Relaxed structures from a DFT study of gaseous GeF4(OMe2); name: (dimethyl ether)tetrafluorogermanium

They can include metastable forms and fragments. An ion may have rearranged or come apart. Learned potentials proposed many of the starting structures.

The neutral form of GeF4(OMe2) (2 C, 4 F, 1 Ge, 6 H and 1 O atoms, singlet), relaxed in ωB97X-D3(BJ):
14
pbc="F F F"
Ge -0.283 -0.901 1.509
F -0.315 0.615 2.312
F -0.83 -1.882 2.814
F -1.547 -1.247 0.392
F 1.234 -1.659 1.244
C 0.837 -0.357 -1.306
O 0.399 0.34 -0.13
C -0.437 1.46 -0.458
H -0.028 -0.784 -1.838
H 1.373 0.349 -1.959
H 1.515 -1.153 -0.982
H -1.356 1.112 -0.958
H 0.122 2.139 -1.119
H -0.684 1.97 0.479

The cation of GeF4(OMe2) (2 C, 4 F, 1 Ge, 6 H and 1 O atoms, charge +1, doublet), relaxed in ωB97X-D3(BJ):
14
pbc="F F F"
Ge 0.953 0.991 -2.41
F 1.934 2.35 -2.558
F 1.649 -0.125 -1.315
F 0.637 0.236 -3.88
F -0.517 1.397 -1.634
C 0.451 -1.278 1.456
O -0.142 -0.004 1.53
C -1.497 0.191 1.209
H -0.289 -2.082 1.35
H 1.106 -1.366 2.343
H 1.137 -1.211 0.579
H -1.475 0.742 0.238
H -1.892 0.909 1.951
H -2.055 -0.752 1.14

The anion of GeF4(OMe2) (2 C, 4 F, 1 Ge, 6 H and 1 O atoms, charge -1, doublet), relaxed in ωB97X-D3(BJ):
14
pbc="F F F"
Ge 0.128 -1.444 2.231
F -0.25 -3.152 2.792
F -1.159 -1.398 1.013
F 0.481 0.368 2.121
F 1.523 -1.91 1.244
C 0.868 0.224 -1.352
O 0.023 1.291 -1.757
C -1.016 1.505 -0.819
H 1.333 0.423 -0.371
H 0.308 -0.724 -1.264
H 1.65 0.119 -2.12
H -0.614 1.72 0.187
H -1.666 0.615 -0.728
H -1.609 2.361 -1.178

The neutral form of GeF3(OMe2) (2 C, 3 F, 1 Ge, 6 H and 1 O atoms, doublet), relaxed in ωB97X-D3(BJ):
13
pbc="F F F"
Ge -0.589 -0.757 -1.736
F -2.219 -0.585 -1.163
F -0.828 -1.285 -3.387
F -0.024 0.877 -1.949
C 1.467 -0.234 0.6
O 0.059 -0.446 0.513
C -0.692 0.567 1.19
H 1.744 0.736 0.157
H 1.786 -0.272 1.655
H 1.956 -1.046 0.044
H -1.752 0.314 1.076
H -0.416 0.575 2.257
H -0.494 1.555 0.742

The cation of GeF3(OMe2) (2 C, 3 F, 1 Ge, 6 H and 1 O atoms, charge +1, singlet), relaxed in ωB97X-D3(BJ):
13
pbc="F F F"
Ge -0.717 -0.364 -1.521
F -2.352 -0.619 -1.24
F 0.13 -1.667 -2.155
F -0.386 1.094 -2.288
C 1.447 -0.296 0.374
O -0.017 -0.189 0.174
C -0.73 0.631 1.18
H 1.883 0.707 0.275
H 1.595 -0.714 1.377
H 1.824 -0.985 -0.391
H -1.8 0.559 0.95
H -0.515 0.182 2.158
H -0.363 1.663 1.108

The anion of GeF3(OMe2) (2 C, 3 F, 1 Ge, 6 H and 1 O atoms, charge -1, singlet), relaxed in ωB97X-D3(BJ):
13
pbc="F F F"
Ge -1.612 1.983 -1.531
F -2.088 2.055 0.224
F 0.182 2.014 -1.202
F -1.712 0.165 -1.639
C 1.225 -1.157 -0.398
O 0.973 -1.232 0.994
C -0.017 -0.289 1.382
H 0.31 -1.349 -0.985
H 1.59 -0.155 -0.688
H 1.989 -1.916 -0.633
H -0.164 -0.401 2.468
H 0.294 0.744 1.152
H -0.971 -0.461 0.856
